Relaxed structures: Zn0.3125Cd0.6875Se/Cd0.4375Mg0.5625S0.25Se0.75 on InP(001)

Each layer is strained to the substrate's lattice, and an alloy is one quasirandom cell.

Bulk Cd0.4375Mg0.5625S0.25Se0.75, strained in its (001) plane (7 Cd, 9 Mg, 4 S and 12 Se atoms), relaxed in r2SCAN+rVV10:
32
Lattice="8.3226 0 0 0 8.3226 0 0 0 12.0445" pbc="T T T"
Cd 4.152 4.129 0.641
Mg 4.101 0.046 0.727
Cd 8.322 4.173 0.728
Cd 0.049 8.291 0.782
S 2.155 8.286 2.22
Se 6.172 8.253 2.241
Se 2.102 4.225 2.293
Se 6.214 4.201 2.299
Cd 2.093 2.02 3.723
Mg 2.131 6.353 3.73
Cd 6.209 2.047 3.813
Mg 6.241 6.247 3.835
Se 0.023 2.026 5.347
Se 0.05 6.331 5.25
Se 4.147 6.252 5.306
Se 4.116 2.06 5.411
Cd 0.053 4.201 6.829
Mg 4.097 4.187 6.817
Mg 0.057 8.318 6.878
Mg 4.103 8.284 6.861
Se 6.232 0.01 8.29
S 2.149 4.201 8.297
Se 6.176 4.151 8.323
S 2.088 8.264 8.254
Cd 2.153 2.061 9.709
Mg 2.099 6.242 9.656
Mg 6.162 2.07 9.821
Mg 6.223 6.249 9.769
Se 8.306 2.058 11.217
Se 0.032 6.247 11.155
Se 4.125 6.321 11.216
S 4.184 2.004 11.275

A superlattice of the two layers (27 Cd, 12 Mg, 5 S, 43 Se and 9 Zn atoms), relaxed in r2SCAN:
96
Lattice="8.3226 0 0 0 8.3226 0 0 0 36.301" pbc="T T T"
Cd 4.19 4.19 0.715
Zn 8.295 4.169 0.713
Zn 8.289 8.302 0.736
Zn 4.192 0.005 0.763
Se 2.076 8.311 2.033
Se 1.968 4.182 2.112
Se 6.245 0.076 2.162
Se 6.351 4.073 2.228
Cd 2.07 2.061 3.652
Zn 6.268 2.058 3.653
Cd 2.059 6.273 3.687
Cd 6.255 6.253 3.73
Se 4.271 2.081 5.114
Se 8.222 2.069 5.147
Se 0.02 6.236 5.329
Se 4.133 6.237 5.296
Cd 0.015 0.054 6.833
Cd 4.135 0.06 6.823
Cd 0.02 4.09 6.849
Cd 4.136 4.096 6.834
Se 6.241 0.007 8.389
Se 6.237 4.158 8.415
Se 2.068 0.117 8.485
Se 2.081 4.031 8.515
Zn 2.055 2.056 9.994
Cd 6.274 2.07 10.002
Cd 2.057 6.249 9.983
Cd 6.276 6.257 9.988
Se 4.057 1.976 11.415
Se 0.11 2.089 11.521
Se 4.176 6.347 11.554
Se 8.317 6.236 11.654
Zn 0.019 0.042 12.928
Zn 4.172 0.048 12.922
Zn 0.007 4.123 12.949
Cd 4.18 4.113 12.944
Se 2.097 0.02 14.249
Se 6.252 0.144 14.287
Se 6.359 4.038 14.433
Se 1.983 4.149 14.377
Cd 6.257 6.3 15.812
Cd 2.084 2.043 15.935
Zn 6.269 2.045 15.877
Cd 2.081 6.286 15.882
Se 4.296 2.005 17.38
Se 8.211 2.025 17.391
Se 4.184 6.323 17.449
Se 8.312 6.273 17.453
Cd 4.206 4.147 18.923
Mg 4.125 0.015 19.01
Cd 8.287 4.133 18.967
Cd 0.016 0.002 19.089
Se 2.095 4.2 20.518
S 2.157 8.279 20.483
Se 6.234 4.208 20.611
Se 6.157 8.268 20.563
Cd 2.106 2.018 21.991
Mg 2.1 6.319 21.974
Cd 6.217 2.062 22.129
Mg 6.229 6.257 22.125
Se 0.044 6.321 23.525
Se 0.045 2.017 23.638
Se 4.118 6.249 23.564
Se 4.11 2.071 23.7
Cd 0.042 4.197 25.117
Mg 4.09 4.198 25.093
Mg 4.1 8.282 25.115
Mg 0.061 8.299 25.153
S 2.096 8.263 26.519
Se 6.226 0.009 26.55
S 2.152 4.212 26.568
Se 6.16 4.153 26.607
Mg 2.112 6.249 27.918
Cd 2.16 2.066 27.967
Mg 6.209 6.263 28.039
Mg 6.149 2.057 28.09
Se 0.037 6.241 29.389
Se 8.306 2.076 29.465
Se 4.118 6.329 29.491
S 4.177 2.012 29.553
Mg 4.073 0.053 31.04
Cd 4.142 4.14 30.97
Cd 0.021 4.188 31.033
Cd 0.071 8.291 31.041
S 2.128 8.263 32.541
Se 6.192 8.257 32.487
Se 2.097 4.229 32.643
Se 6.227 4.224 32.595
Cd 2.05 1.998 34.05
Cd 6.268 2.04 34.058
Mg 6.25 6.285 34.098
Mg 2.069 6.354 34.09
Se 4.16 1.967 35.617
Se 8.306 6.253 35.633
Se 4.171 6.387 35.558
Se 8.318 2.063 35.704
